Relaxed structures from a DFT study of the reaction Cl* + H* → HCl(g) (recombinative desorption) at the two atoms of one dimer (Si-Cl and Ge-H) on otherwise H-covered Si0.75Ge0.25(001)-2×1, strained to the lattice of Si (−1.0%)

They can include metastable forms and reference structures, such as a clean host or a free molecule. Learned potentials proposed many of the starting structures, and made any amorphous part.

A slab (ClGe28H47Si84), relaxed in r2SCAN+rVV10 with the first 64 atoms held:
160
Lattice="15.3748 0 0 0 15.3748 0 0 0 25" pbc="T T F"
H 1.922 0.796 6.033
H 5.766 0.796 6.033
H 9.609 0.796 6.033
H 13.453 0.758 6
H 1.922 3.047 6.033
H 5.766 3.047 6.033
H 9.609 3.047 6.033
H 13.453 3.085 6
H 1.922 4.64 6.033
H 5.766 4.64 6.033
H 9.609 4.602 6
H 13.453 4.602 6
H 1.922 6.891 6.033
H 5.766 6.891 6.033
H 9.609 6.929 6
H 13.453 6.929 6
H 1.922 8.446 6
H 5.766 8.483 6.033
H 9.609 8.483 6.033
H 13.453 8.483 6.033
H 5.766 10.735 6.033
H 9.609 10.735 6.033
H 13.453 10.735 6.033
H 1.922 10.773 6
H 1.922 12.327 6.033
H 5.766 12.327 6.033
H 9.609 12.327 6.033
H 13.453 12.327 6.033
H 1.922 14.579 6.033
H 5.766 14.579 6.033
H 9.609 14.579 6.033
H 13.453 14.579 6.033
Si 1.922 1.922 7.009
Si 5.766 1.922 7.009
Si 9.609 1.922 7.009
Ge 13.453 1.922 7.009
Si 1.922 5.766 7.009
Si 5.766 5.766 7.009
Ge 9.609 5.766 7.009
Ge 13.453 5.766 7.009
Ge 1.922 9.609 7.009
Si 5.766 9.609 7.009
Si 9.609 9.609 7.009
Si 13.453 9.609 7.009
Si 1.922 13.453 7.009
Si 5.766 13.453 7.009
Si 9.609 13.453 7.009
Si 13.453 13.453 7.009
Si 0 1.922 8.391
Ge 3.844 1.922 8.391
Si 7.687 1.922 8.391
Si 11.531 1.922 8.391
Ge 0 5.766 8.391
Si 3.844 5.766 8.391
Si 7.687 5.766 8.391
Si 11.531 5.766 8.391
Si 0 9.609 8.391
Si 3.844 9.609 8.391
Si 7.687 9.609 8.391
Si 11.531 9.609 8.391
Ge 0 13.453 8.391
Ge 3.844 13.453 8.391
Si 7.687 13.453 8.391
Si 11.531 13.453 8.391
Si 7.633 3.847 9.74
Si 11.576 3.844 9.74
Si 7.681 11.53 9.741
Si 11.545 11.53 9.742
Si 7.658 0 9.759
Ge 11.563 -0.001 9.794
Si 15.347 0.025 9.778
Si 15.346 3.818 9.775
Si 3.857 3.868 9.769
Si 0.005 7.713 9.765
Si 3.865 7.69 9.752
Ge 7.654 7.686 9.795
Ge 11.548 7.689 9.78
Si 3.854 11.509 9.762
Si 15.371 11.506 9.764
Ge 3.874 15.371 9.843
Si 9.612 11.529 11.048
Si 1.883 0.006 11.107
Si 1.914 3.844 11.063
Ge 9.603 3.847 11.062
Si 1.934 7.691 11.063
Si 9.611 7.693 11.125
Si 1.926 11.522 11.066
Si 9.577 15.372 11.083
Si 13.485 0.009 11.241
Si 5.753 3.845 11.177
Si 13.448 3.807 11.195
Si 5.725 7.687 11.21
Ge 13.496 7.713 11.249
Ge 13.458 11.535 11.216
Ge 5.772 11.554 11.209
Si 5.809 15.354 11.246
Si 1.909 1.937 12.4
Si 9.605 1.904 12.412
Si 1.907 5.765 12.385
Si 9.63 5.779 12.434
Si 1.924 9.605 12.396
Si 9.632 9.627 12.407
Si 1.921 13.444 12.395
Si 9.593 13.443 12.377
Ge 5.738 1.934 12.638
Si 13.422 1.92 12.627
Ge 5.725 5.757 12.634
Si 13.494 13.476 12.633
Ge 13.466 5.719 12.667
Ge 5.763 9.589 12.673
Si 13.466 9.632 12.689
Si 5.785 13.469 12.669
Ge 0.072 1.938 13.927
Si 11.418 1.916 13.89
Si 3.694 1.952 13.904
Si 11.425 5.742 13.93
Si 0.137 5.764 13.919
Si 3.687 5.762 13.906
Si 0.12 9.613 13.904
Si 3.706 9.581 13.919
Si 7.829 9.634 13.912
Si 11.441 9.634 13.907
Si 0.118 13.44 13.9
Si 7.813 13.434 13.902
Si 3.742 13.457 13.876
Ge 11.447 13.46 13.892
Ge 7.794 1.903 13.96
Ge 7.792 5.787 13.955
Si 10.823 0.018 15.142
Si 3.122 3.855 15.146
Si 0.706 7.693 15.131
Si 3.109 7.673 15.142
Si 0.693 11.529 15.136
Si 8.419 11.537 15.145
Si 10.823 11.525 15.148
Si 0.688 15.347 15.143
Ge 3.127 0.002 15.155
Si 10.883 3.823 15.155
Si 0.725 3.873 15.173
Si 8.417 7.743 15.152
Ge 10.858 7.697 15.179
Ge 3.136 11.534 15.161
Si 8.424 15.32 15.162
Ge 8.45 3.844 15.261
H 11.385 0.013 16.525
H 11.484 3.801 16.52
H 3.698 3.855 16.523
H 0.149 7.692 16.517
H 3.658 7.664 16.529
H 0.138 11.528 16.522
H 7.865 11.542 16.53
H 11.372 11.538 16.535
H 0.141 15.332 16.531
H 0.177 3.886 16.561
H 11.402 7.716 16.614
H 3.702 11.553 16.587
H 7.888 15.293 16.554
H 3.699 15.37 16.58
H 7.902 3.846 16.693
Cl 7.634 7.78 17.08

A slab (Ge28H46Si84), relaxed in r2SCAN+rVV10 with the first 64 atoms held:
158
Lattice="15.3748 0 0 0 15.3748 0 0 0 25" pbc="T T F"
H 1.922 0.796 6.033
H 5.766 0.796 6.033
H 9.609 0.796 6.033
H 13.453 0.758 6
H 1.922 3.047 6.033
H 5.766 3.047 6.033
H 9.609 3.047 6.033
H 13.453 3.085 6
H 1.922 4.64 6.033
H 5.766 4.64 6.033
H 9.609 4.602 6
H 13.453 4.602 6
H 1.922 6.891 6.033
H 5.766 6.891 6.033
H 9.609 6.929 6
H 13.453 6.929 6
H 1.922 8.446 6
H 5.766 8.483 6.033
H 9.609 8.483 6.033
H 13.453 8.483 6.033
H 5.766 10.735 6.033
H 9.609 10.735 6.033
H 13.453 10.735 6.033
H 1.922 10.773 6
H 1.922 12.327 6.033
H 5.766 12.327 6.033
H 9.609 12.327 6.033
H 13.453 12.327 6.033
H 1.922 14.579 6.033
H 5.766 14.579 6.033
H 9.609 14.579 6.033
H 13.453 14.579 6.033
Si 1.922 1.922 7.009
Si 5.766 1.922 7.009
Si 9.609 1.922 7.009
Ge 13.453 1.922 7.009
Si 1.922 5.766 7.009
Si 5.766 5.766 7.009
Ge 9.609 5.766 7.009
Ge 13.453 5.766 7.009
Ge 1.922 9.609 7.009
Si 5.766 9.609 7.009
Si 9.609 9.609 7.009
Si 13.453 9.609 7.009
Si 1.922 13.453 7.009
Si 5.766 13.453 7.009
Si 9.609 13.453 7.009
Si 13.453 13.453 7.009
Si 0 1.922 8.391
Ge 3.844 1.922 8.391
Si 7.687 1.922 8.391
Si 11.531 1.922 8.391
Ge 0 5.766 8.391
Si 3.844 5.766 8.391
Si 7.687 5.766 8.391
Si 11.531 5.766 8.391
Si 0 9.609 8.391
Si 3.844 9.609 8.391
Si 7.687 9.609 8.391
Si 11.531 9.609 8.391
Ge 0 13.453 8.391
Ge 3.844 13.453 8.391
Si 7.687 13.453 8.391
Si 11.531 13.453 8.391
Si 7.63 3.846 9.737
Si 11.575 3.845 9.741
Si 7.677 11.531 9.737
Si 11.547 11.531 9.741
Si 7.659 0 9.76
Ge 11.565 -0.002 9.793
Si 15.349 0.025 9.776
Si 15.341 3.819 9.778
Si 3.855 3.868 9.77
Si 0.003 7.713 9.765
Si 3.863 7.689 9.751
Ge 7.66 7.685 9.796
Ge 11.554 7.688 9.782
Si 3.852 11.508 9.762
Si 15.366 11.504 9.767
Ge 3.875 15.371 9.844
Si 9.609 11.537 11.037
Si 1.884 0.006 11.107
Si 9.578 -0.001 11.082
Si 1.912 3.844 11.063
Ge 9.596 3.849 11.059
Si 1.932 7.691 11.062
Si 9.616 7.695 11.13
Si 1.924 11.521 11.066
Si 13.489 0.008 11.237
Si 5.754 3.842 11.177
Si 13.444 3.815 11.204
Si 5.729 7.688 11.204
Ge 13.453 11.525 11.226
Ge 5.772 11.556 11.208
Si 5.812 15.352 11.248
Ge 13.5 7.711 11.256
Si 1.91 1.937 12.401
Si 9.61 1.906 12.409
Si 1.903 5.765 12.385
Si 9.656 5.779 12.443
Si 1.92 9.605 12.397
Si 9.662 9.639 12.402
Si 1.922 13.443 12.395
Si 9.598 13.444 12.374
Ge 5.74 1.933 12.642
Si 13.425 1.919 12.622
Ge 5.721 5.761 12.628
Si 13.496 13.476 12.629
Ge 13.447 5.725 12.686
Ge 5.76 9.585 12.669
Si 13.448 9.622 12.707
Si 5.787 13.467 12.673
Ge 0.072 1.938 13.928
Si 11.424 1.92 13.886
Si 3.695 1.951 13.905
Si 0.132 5.765 13.919
Si 3.684 5.761 13.905
Si 0.115 9.609 13.905
Si 3.705 9.581 13.92
Si 11.428 9.559 13.947
Si 7.829 9.652 13.909
Si 0.118 13.439 13.899
Si 7.82 13.43 13.903
Si 3.743 13.457 13.876
Ge 11.453 13.455 13.888
Ge 7.801 1.9 13.959
Ge 7.777 5.763 13.976
Si 11.415 5.818 13.975
Si 8.808 7.73 14.758
Si 10.832 0.017 15.137
Si 10.924 3.844 15.14
Si 3.121 3.854 15.147
Si 0.706 7.692 15.135
Si 3.108 7.673 15.141
Si 0.69 11.526 15.136
Si 8.459 11.539 15.145
Si 10.86 11.503 15.134
Si 0.688 15.346 15.143
Ge 3.127 0.001 15.157
Si 0.724 3.874 15.174
Ge 3.133 11.535 15.161
Si 8.434 15.317 15.162
Ge 8.495 3.827 15.264
Ge 11.079 7.701 15.514
H 11.392 0.014 16.521
H 11.5 3.794 16.517
H 3.698 3.857 16.523
H 0.156 7.69 16.522
H 3.662 7.662 16.527
H 0.139 11.528 16.523
H 7.894 11.526 16.525
H 11.387 11.541 16.531
H 0.143 15.331 16.532
H 0.18 3.885 16.563
H 3.7 11.552 16.588
H 7.898 15.292 16.554
H 3.699 15.369 16.581
H 7.928 3.855 16.69

A slab (Ge28H46Si84), relaxed in r2SCAN+rVV10 with the first 64 atoms held:
158
Lattice="15.3748 0 0 0 15.3748 0 0 0 25" pbc="T T F"
H 1.922 0.796 6.033
H 5.766 0.796 6.033
H 9.609 0.796 6.033
H 13.453 0.758 6
H 1.922 3.047 6.033
H 5.766 3.047 6.033
H 9.609 3.047 6.033
H 13.453 3.085 6
H 1.922 4.64 6.033
H 5.766 4.64 6.033
H 9.609 4.602 6
H 13.453 4.602 6
H 1.922 6.891 6.033
H 5.766 6.891 6.033
H 9.609 6.929 6
H 13.453 6.929 6
H 1.922 8.446 6
H 5.766 8.483 6.033
H 9.609 8.483 6.033
H 13.453 8.483 6.033
H 5.766 10.735 6.033
H 9.609 10.735 6.033
H 13.453 10.735 6.033
H 1.922 10.773 6
H 1.922 12.327 6.033
H 5.766 12.327 6.033
H 9.609 12.327 6.033
H 13.453 12.327 6.033
H 1.922 14.579 6.033
H 5.766 14.579 6.033
H 9.609 14.579 6.033
H 13.453 14.579 6.033
Si 1.922 1.922 7.009
Si 5.766 1.922 7.009
Si 9.609 1.922 7.009
Ge 13.453 1.922 7.009
Si 1.922 5.766 7.009
Si 5.766 5.766 7.009
Ge 9.609 5.766 7.009
Ge 13.453 5.766 7.009
Ge 1.922 9.609 7.009
Si 5.766 9.609 7.009
Si 9.609 9.609 7.009
Si 13.453 9.609 7.009
Si 1.922 13.453 7.009
Si 5.766 13.453 7.009
Si 9.609 13.453 7.009
Si 13.453 13.453 7.009
Si 0 1.922 8.391
Ge 3.844 1.922 8.391
Si 7.687 1.922 8.391
Si 11.531 1.922 8.391
Ge 0 5.766 8.391
Si 3.844 5.766 8.391
Si 7.687 5.766 8.391
Si 11.531 5.766 8.391
Si 0 9.609 8.391
Si 3.844 9.609 8.391
Si 7.687 9.609 8.391
Si 11.531 9.609 8.391
Ge 0 13.453 8.391
Ge 3.844 13.453 8.391
Si 7.687 13.453 8.391
Si 11.531 13.453 8.391
Si 7.632 3.847 9.739
Si 11.582 3.842 9.734
Si 7.679 11.531 9.738
Si 11.55 11.533 9.736
Si 7.655 0 9.758
Ge 11.561 -0.001 9.793
Si 15.345 0.025 9.779
Si 15.348 3.818 9.775
Si 3.862 3.869 9.772
Si 0.004 7.713 9.766
Si 3.866 7.69 9.754
Ge 7.648 7.686 9.798
Ge 11.537 7.688 9.783
Si 0 11.506 9.763
Si 3.861 11.506 9.766
Ge 3.871 15.371 9.841
Ge 9.611 3.841 11.05
Si 9.616 11.541 11.032
Si 1.882 0.006 11.107
Si 9.574 -0.002 11.081
Si 1.916 3.844 11.063
Si 1.933 7.691 11.063
Si 9.602 7.696 11.138
Si 1.93 11.521 11.066
Si 13.482 0.009 11.242
Si 13.448 3.803 11.193
Si 5.757 3.852 11.187
Si 5.721 7.688 11.221
Ge 13.488 7.714 11.245
Ge 5.779 11.543 11.221
Ge 13.46 11.539 11.213
Si 5.805 15.352 11.242
Si 1.907 1.937 12.4
Si 9.601 1.905 12.408
Si 1.904 5.765 12.385
Si 9.595 5.767 12.436
Si 1.925 9.605 12.397
Si 9.595 9.648 12.402
Si 1.92 13.443 12.395
Si 9.589 13.444 12.372
Ge 5.735 1.931 12.634
Si 13.418 1.92 12.63
Si 13.492 13.476 12.636
Ge 13.468 5.721 12.662
Ge 5.737 5.762 12.655
Ge 5.786 9.58 12.7
Si 13.471 9.632 12.683
Si 5.782 13.469 12.664
Ge 0.07 1.937 13.927
Si 11.41 1.914 13.889
Si 3.693 1.952 13.903
Si 11.426 5.692 13.929
Si 0.135 5.762 13.922
Si 3.685 5.763 13.905
Si 0.121 9.614 13.905
Si 3.71 9.578 13.918
Si 11.442 9.687 13.895
Si 0.117 13.44 13.9
Si 7.808 13.43 13.895
Si 3.741 13.456 13.875
Ge 11.441 13.462 13.89
Ge 7.788 1.9 13.953
Ge 7.798 5.846 14.001
Si 7.849 9.565 13.967
Ge 10.485 7.7 14.779
Si 10.813 0.017 15.141
Si 3.12 3.856 15.145
Si 0.7 7.693 15.133
Si 3.102 7.673 15.142
Si 0.693 11.53 15.137
Si 8.385 11.525 15.137
Si 0.687 15.346 15.143
Ge 3.127 0.002 15.154
Si 10.84 3.8 15.169
Si 0.723 3.87 15.175
Ge 3.136 11.532 15.159
Si 10.786 11.545 15.158
Si 8.416 15.317 15.154
Ge 8.407 3.85 15.254
Si 8.218 7.748 15.447
H 11.377 0.013 16.522
H 11.459 3.794 16.526
H 3.694 3.855 16.522
H 0.142 7.694 16.518
H 3.647 7.662 16.531
H 0.137 11.528 16.522
H 11.354 11.54 16.537
H 7.854 11.561 16.532
H 0.14 15.332 16.531
H 7.878 15.292 16.547
H 0.175 3.885 16.563
H 3.699 11.554 16.587
H 3.697 15.37 16.579
H 7.888 3.815 16.699
